Relaxed structures: Al0.1875Ga0.8125N/In0.25Al0.75N on GaN(0001)

Each layer is strained to the substrate's lattice, and an alloy is one quasirandom cell.

A superlattice of the two layers (Al21Ga20In7N48), relaxed in r2SCAN:
96
Lattice="6.364 0 0 -3.182 5.5114 0 0 0 31.0151" pbc="T T T"
N -0.026 1.793 0.555
N -1.677 4.555 0.591
N 3.163 1.866 0.788
N 1.613 4.552 0.824
Ga 1.549 0.888 1.282
Ga 4.771 0.912 1.337
Ga -0.051 3.635 1.253
Al 3.179 3.664 1.351
N 1.566 0.898 3.235
N -0.029 3.65 3.222
N 3.18 3.663 3.23
N 4.765 0.91 3.272
Ga -0.012 1.825 3.886
Ga 3.162 1.824 3.864
Ga -1.605 4.577 3.882
Ga 1.573 4.571 3.856
N -0.006 1.826 5.829
N 3.17 1.823 5.814
N -1.598 4.585 5.83
N 1.579 4.581 5.814
Ga 3.171 3.66 6.445
Ga 1.585 0.911 6.464
Ga 4.762 0.908 6.452
Ga -0.007 3.663 6.456
N 1.59 0.952 8.422
N 4.769 0.951 8.414
N -0.002 3.63 8.402
N 3.178 3.628 8.388
Al -0.004 1.83 8.994
Al 3.182 1.834 8.994
Ga -1.597 4.584 9.006
Ga 1.592 4.586 9.006
N 0.001 1.838 10.878
N 3.188 1.88 10.882
N -1.622 4.57 10.954
N 1.629 4.572 10.954
Ga 1.602 0.929 11.517
Ga 4.77 0.927 11.529
Al 3.185 3.661 11.536
Ga 0.005 3.668 11.553
N 3.19 3.662 13.427
N 1.613 0.933 13.455
N 4.771 0.93 13.476
N 0.012 3.677 13.507
Ga 0.017 1.822 14.092
Ga 3.186 1.844 14.138
Ga -1.599 4.61 14.077
Ga 1.621 4.602 14.099
N 0.025 1.708 16.015
N -1.692 4.68 16.005
N 1.719 4.666 16.047
N 3.185 1.84 16.128
Al 4.817 0.931 16.645
Al 3.214 3.706 16.639
Al 1.571 0.908 16.686
In -0.007 3.673 16.729
N 4.94 1.017 18.51
N 3.35 3.772 18.496
N 1.478 0.858 18.615
N -0.1 3.617 18.86
Al 0.013 1.825 19.342
In 3.205 1.857 19.288
Al -1.6 4.614 19.327
In 1.66 4.628 19.354
N 0 1.828 21.294
N -1.614 4.606 21.254
N 3.193 1.861 21.419
N 1.615 4.604 21.472
Al 1.607 0.913 21.89
Al -0.016 3.699 21.879
Al 4.766 0.93 21.953
Al 3.203 3.686 21.974
N 1.725 0.857 23.753
N 4.653 0.876 23.808
N -0.01 3.833 23.771
N 3.195 3.676 23.868
In 0.023 1.849 24.444
Al -1.589 4.625 24.416
Al 1.592 4.619 24.407
Al 3.178 1.829 24.453
N -1.699 4.689 26.289
N 1.701 4.671 26.308
N 3.17 1.833 26.399
N 0.015 1.717 26.528
Al 3.198 3.705 26.929
Al 1.582 0.896 27.049
Al 4.78 0.916 26.998
In -0.015 3.72 27.09
N 3.327 3.751 28.809
N 4.887 0.975 28.867
N 1.481 0.827 28.971
N -0.123 3.602 29.208
Al -0.011 1.794 29.638
In 3.184 1.849 29.667
Al -1.625 4.587 29.672
In 1.643 4.594 29.722
